Relaxed surfaces of Si2Al15Ga16As31 (R3m)

Miller indices refer to the conventional cell with roughly a = 8.0 Å, c = 78.4 Å. A slab's termination, or an adsorbate's site, needn't be the most stable one. Unless it was free, the lattice is the bulk crystal's, which may come from another functional.

A (11-23) slab (45 Al, 93 As, 48 Ga and 6 Si atoms), relaxed in r2SCAN with the first 72 atoms held:
192
Lattice="13.8955 0 0 -2.3159 26.4856 0 0 0 25.5245" pbc="T T F"
Ga 0.007 7.856 10.592
Ga 6.948 7.905 10.599
Ga -1.174 21.134 10.625
Ga 5.774 21.142 10.57
As 5.767 23.597 10.935
As -0.001 10.305 10.967
As 6.948 10.338 10.972
As -1.18 23.585 11.012
Al 2.316 11.095 11.088
Al 9.268 11.1 11.089
Al 1.182 24.421 11.143
Al 8.13 24.433 11.06
As 3.463 0.322 11.448
As 10.411 0.316 11.484
As 2.316 13.547 11.464
As 9.266 13.543 11.463
Ga 5.77 1.136 11.626
Ga 12.718 1.146 11.558
Ga 4.636 14.35 11.587
Ga 11.58 14.346 11.586
As 5.803 3.55 11.938
As 12.75 3.544 11.982
Al 1.182 4.325 12.038
As 4.639 16.797 11.961
As 11.58 16.783 11.959
Al 8.13 4.312 12.119
Al -0.002 17.567 12.079
Al 6.948 17.617 12.087
As 8.096 6.768 12.437
As 1.149 6.763 12.47
As 0.001 20.005 12.453
As 6.948 20.088 12.466
Ga 3.47 7.553 12.568
Ga 10.418 7.552 12.58
Ga 2.316 20.81 12.576
Ga 9.295 20.834 12.58
As 10.422 10.001 12.948
As 2.316 23.225 12.946
As 3.475 10.001 12.95
As 9.309 23.288 12.956
Al 5.788 10.796 13.075
Al 12.736 10.797 13.068
Al 4.583 24.123 13.084
Si 11.58 24.119 13.083
As 6.969 0.015 13.448
As -1.159 13.24 13.444
As 5.789 13.239 13.447
As 11.58 26.465 13.443
Ga 2.356 0.837 13.574
Ga 9.264 0.958 13.593
Ga 1.156 14.046 13.572
Ga 8.104 14.047 13.566
As 2.29 3.243 13.943
Si 9.264 3.28 13.948
As 8.102 16.494 13.938
As 1.154 16.492 13.95
Al 4.632 3.988 14.057
Al 11.532 4.015 14.061
Al 3.475 17.263 14.064
Al 10.423 17.263 14.06
As 4.632 6.437 14.432
As 11.598 6.462 14.436
As 3.473 19.701 14.434
As 10.421 19.701 14.437
Ga -1.174 20.534 14.536
Ga 6.955 7.249 14.557
Ga 0 7.297 14.564
Ga 5.774 20.526 14.59
As 0 9.73 14.937
As 6.946 9.697 14.932
As -1.18 22.99 14.9
As 5.767 22.978 14.977
As 6.917 10.804 6.859
As 0.049 10.567 6.967
As -1.096 23.886 7.042
As 5.565 24.171 7.004
As 3.343 1.041 7.276
As 10.284 1.047 7.288
As 2.172 14.237 7.301
As 9.142 14.287 7.317
Al 1.93 11.836 7.639
Al 8.849 11.888 7.618
Al 0.756 25.181 7.648
Al 7.606 25.181 7.669
As 5.699 4.188 7.769
As 12.54 4.264 7.762
As 4.482 17.45 7.79
As 11.451 17.486 7.806
Ga 5.461 1.812 8.087
Ga 12.409 1.876 8.094
Ga 4.298 15.053 8.109
Ga 11.264 15.088 8.124
As 0.926 7.531 8.297
As 7.874 7.468 8.313
As 6.692 20.697 8.286
As -0.217 20.78 8.344
Al 7.771 5.045 8.602
Al 0.791 5.052 8.571
Al -0.35 18.341 8.64
Al 6.587 18.293 8.615
As 9.259 23.855 8.934
As 3.543 10.598 8.984
As 10.452 10.592 8.962
Al 5.919 11.344 8.96
Al 12.835 11.307 8.979
Ga 8.813 21.467 9.041
As 2.39 23.907 9.01
Al 11.639 24.629 8.977
Si 4.704 24.656 9.021
Ga 3.083 8.219 9.056
Ga 10.014 8.199 9.052
Ga 1.943 21.502 9.07
As 6.949 0.521 9.541
As 0.01 0.559 9.478
Ga 9.293 1.373 9.52
Ga 2.302 1.512 9.5
As -1.138 13.759 9.481
As 5.807 13.777 9.492
Ga 1.172 14.608 9.524
Ga 8.12 14.628 9.536
As 9.277 3.791 9.991
Si 2.333 3.854 9.95
Al 4.629 4.583 9.978
Al 11.61 4.573 10.014
As 1.179 17.043 9.983
As 8.124 17.057 9.996
Al 3.507 17.836 10.011
Al 10.451 17.858 10.019
As 4.65 7.023 10.465
As 11.581 7.009 10.478
As 3.476 20.275 10.474
As 10.409 20.296 10.457
Al 2.353 10.456 15.125
Al 1.204 23.804 15.101
Al 9.332 10.389 15.156
Al 8.176 23.704 15.196
As 2.345 12.92 15.415
As 9.294 12.88 15.417
As 8.115 26.141 15.364
Ga 12.734 0.448 15.624
Ga 5.739 0.518 15.565
Ga 11.61 13.715 15.61
Ga 4.656 13.757 15.603
As 1.07 26.259 15.557
As 12.764 2.899 15.882
As 4.645 16.202 15.939
As 11.599 16.188 15.934
As 5.709 2.967 16.044
Al 1.235 3.749 15.985
Al 8.134 3.636 16.072
Al 0.058 16.982 16.1
Al 6.968 17.062 16.077
As 0.174 19.505 16.348
As 8.359 6.144 16.354
As 1.238 6.195 16.384
Ga 3.546 7.141 16.542
As 6.884 19.493 16.508
Ga 9.196 20.312 16.516
Al 5.429 10.541 16.63
Si 4.294 23.804 16.57
Ga 10.835 7.071 16.702
Al 12.421 10.552 16.674
Ga 2.713 20.332 16.702
Al 11.186 23.797 16.655
Ga 8.943 0.441 17.068
Ga 7.761 13.723 17.086
Ga 0.834 13.773 17.099
As 2.317 22.766 17.096
As 10.363 9.429 17.214
As 3.335 9.492 17.161
As 9.143 22.678 17.187
Ga 1.779 0.711 17.27
Al 11.133 3.547 17.568
As 5.641 12.727 17.631
Al 9.981 16.916 17.584
Al 3.114 17.065 17.628
As 4.485 25.871 17.571
Al 4.084 3.857 17.667
As 12.614 12.755 17.654
Ga 12.201 19.33 17.711
As 11.338 25.958 17.697
Ga 6.541 6.152 17.767
As 7.88 15.918 18.097
As 1.011 15.965 18.112
As 9.022 2.574 18.159
Si 1.913 2.956 18.213
Ga 0.093 4.937 18.161
As 10.123 19.122 18.644
As 11.687 5.626 18.661
As 4.454 6.046 18.694
As 3.419 19.185 18.688
Ga 6.023 19.123 18.996
